Relaxed structures: Ta on InGaAs2(110)

The contact is strained to fit the semiconductor's face, in one or more orientations, and the learned potential PET-MAD chose the terminations. DFT then relaxed each cell, with the semiconductor's middle held.

A periodic cell with two interfaces (As50Ga23In21Ta72), relaxed in r2SCAN:
166
Lattice="8.3083 5.9201 0 -8.3083 5.9201 0 5.6108 -1.4598 36.6068" pbc="T T T"
As 2.077 1.363 1.038
Ga -4.154 5.92 1.038
Ga 0 5.92 1.038
Ga 4.154 5.92 1.038
Ga 8.308 5.92 1.038
As -2.077 7.283 1.038
As 2.077 7.283 1.038
As 6.231 7.283 1.038
In -2.077 2.96 3.116
In 2.077 2.96 3.116
As -4.154 4.557 3.116
As 0 4.557 3.116
As 4.154 4.557 3.116
In -2.077 8.88 3.116
In 2.077 8.88 3.116
As 0 10.477 3.116
As 2.077 1.363 5.193
Ga -4.154 5.92 5.193
Ga 0 5.92 5.193
Ga 4.154 5.92 5.193
Ga 8.308 5.92 5.193
As -2.077 7.283 5.193
As 2.077 7.283 5.193
As 6.231 7.283 5.193
As 0.147 10.256 6.967
As -4.182 4.521 7.187
In -2.122 8.95 7.334
In 2.213 8.671 7.398
As 4.471 5.098 7.459
As -0.03 5.188 7.547
As 2.025 1.704 7.707
Ga 6.054 7.01 7.875
In -2.018 3.646 8.367
Ga 8.321 6.251 8.458
In 2.213 4.216 8.598
Ga 0.439 7.285 8.784
Ga -5.24 5.731 9.032
In -1.6 8.438 10.197
As 8.568 5.085 10.788
As -3.2 5.938 10.848
As 3.144 9.063 10.817
As 2.199 1.903 10.91
As -0.554 3.831 10.899
As 5.896 7.124 10.919
As 4.069 4.508 10.953
As 1.36 6.451 10.954
Ta -5.634 5.471 11.841
Ta -0.106 1.519 12.043
Ta -2.886 3.54 12.028
Ta 4.473 2.226 12.132
Ta 1.745 4.168 12.083
Ta 6.334 4.841 12.138
Ta -0.96 6.132 12.132
Ta 3.621 6.818 12.118
Ta 0.831 8.78 12.064
Ta 2.199 1.858 13.738
Ta -0.575 3.842 13.737
Ta 8.676 5.16 13.686
Ta -3.342 5.827 13.697
Ta -1.478 8.453 13.666
Ta 3.122 9.129 13.7
Ta 4.045 4.515 13.78
Ta 1.29 6.484 13.763
Ta 5.905 7.143 13.762
Ta -0.1 1.542 15.344
Ta 4.524 2.204 15.345
Ta -2.883 3.538 15.338
Ta -5.642 5.491 15.328
Ta -1.035 6.157 15.346
Ta 0.811 8.793 15.325
Ta 1.735 4.176 15.372
Ta 6.383 4.828 15.353
Ta 3.583 6.836 15.372
Ta 2.202 1.871 16.996
Ta 6.825 2.537 17.016
Ta -0.57 3.856 17.016
Ta 4.057 4.514 17.011
Ta 8.675 5.164 17
Ta -3.339 5.83 16.991
Ta 1.274 6.489 17.011
Ta 5.904 7.154 17.017
Ta 3.123 9.131 17.003
Ta 2.669 -0.423 18.641
Ta -0.103 1.559 18.647
Ta 4.513 2.213 18.644
Ta -2.876 3.537 18.65
Ta 1.741 4.194 18.663
Ta 6.354 4.845 18.653
Ta -1.022 6.169 18.658
Ta 3.591 6.812 18.654
Ta 0.814 8.797 18.65
Ta 2.201 1.891 20.298
Ta 6.824 2.552 20.314
Ta -0.565 3.879 20.313
Ta 4.039 4.515 20.311
Ta 8.656 5.18 20.304
Ta -3.324 5.832 20.298
Ta 1.285 6.501 20.322
Ta 5.889 7.153 20.311
Ta 3.129 9.11 20.306
Ta 4.519 2.22 21.927
Ta 6.34 4.843 21.942
Ta 10.977 5.501 21.904
Ta -1.028 6.189 21.94
Ta 3.58 6.804 21.944
Ta 8.199 7.495 21.913
Ta 1.746 4.191 21.996
Ta 0.819 8.8 21.989
Ta 5.447 9.461 21.977
Ta 2.232 1.834 23.544
Ta -0.549 3.903 23.527
Ta 8.641 5.238 23.531
Ta 3.174 9.101 23.502
Ta 6.805 2.55 23.612
Ta 4.077 4.504 23.626
Ta -3.356 5.872 23.57
Ta 1.264 6.495 23.596
Ta 5.896 7.124 23.562
As 10.948 5.395 24.732
As 4.485 2.211 24.822
As 6.403 4.844 24.788
As -1.041 6.151 24.816
As 3.552 6.82 24.817
As 8.211 7.589 24.751
Ga 9.2 2.98 24.943
Ga 1.752 4.145 25.029
Ga 5.474 9.487 24.954
In 7.208 1.426 27.381
As 9.47 2.883 27.392
As 1.817 3.193 27.361
As 5.633 9.032 27.371
In 3.467 7.528 27.453
In 7.902 7.635 27.468
In 4.378 2.237 27.69
As 3.546 0.034 29.184
Ga 5.501 4.287 29.251
Ga 9.74 4.515 29.299
As 7.606 5.761 29.272
Ga -2.765 4.526 29.415
Ga 1.481 4.508 29.387
As -0.639 5.751 29.402
As 3.553 5.816 29.379
In 3.534 1.5 31.414
In 7.688 1.5 31.414
As 1.457 3.098 31.414
As 5.611 3.098 31.414
As 9.765 3.098 31.414
In 3.534 7.42 31.414
In 7.688 7.42 31.414
As 5.611 9.018 31.414
As 3.534 -0.097 33.491
Ga -2.697 4.46 33.491
Ga 1.457 4.46 33.491
Ga 5.611 4.46 33.491
Ga 9.765 4.46 33.491
As -0.62 5.823 33.491
As 3.534 5.823 33.491
As 7.688 5.823 33.491
In 3.534 1.5 35.568
In 7.688 1.5 35.568
As 1.457 3.098 35.568
As 5.611 3.098 35.568
As 9.765 3.098 35.568
In 3.534 7.42 35.568
In 7.688 7.42 35.568
As 5.611 9.018 35.568
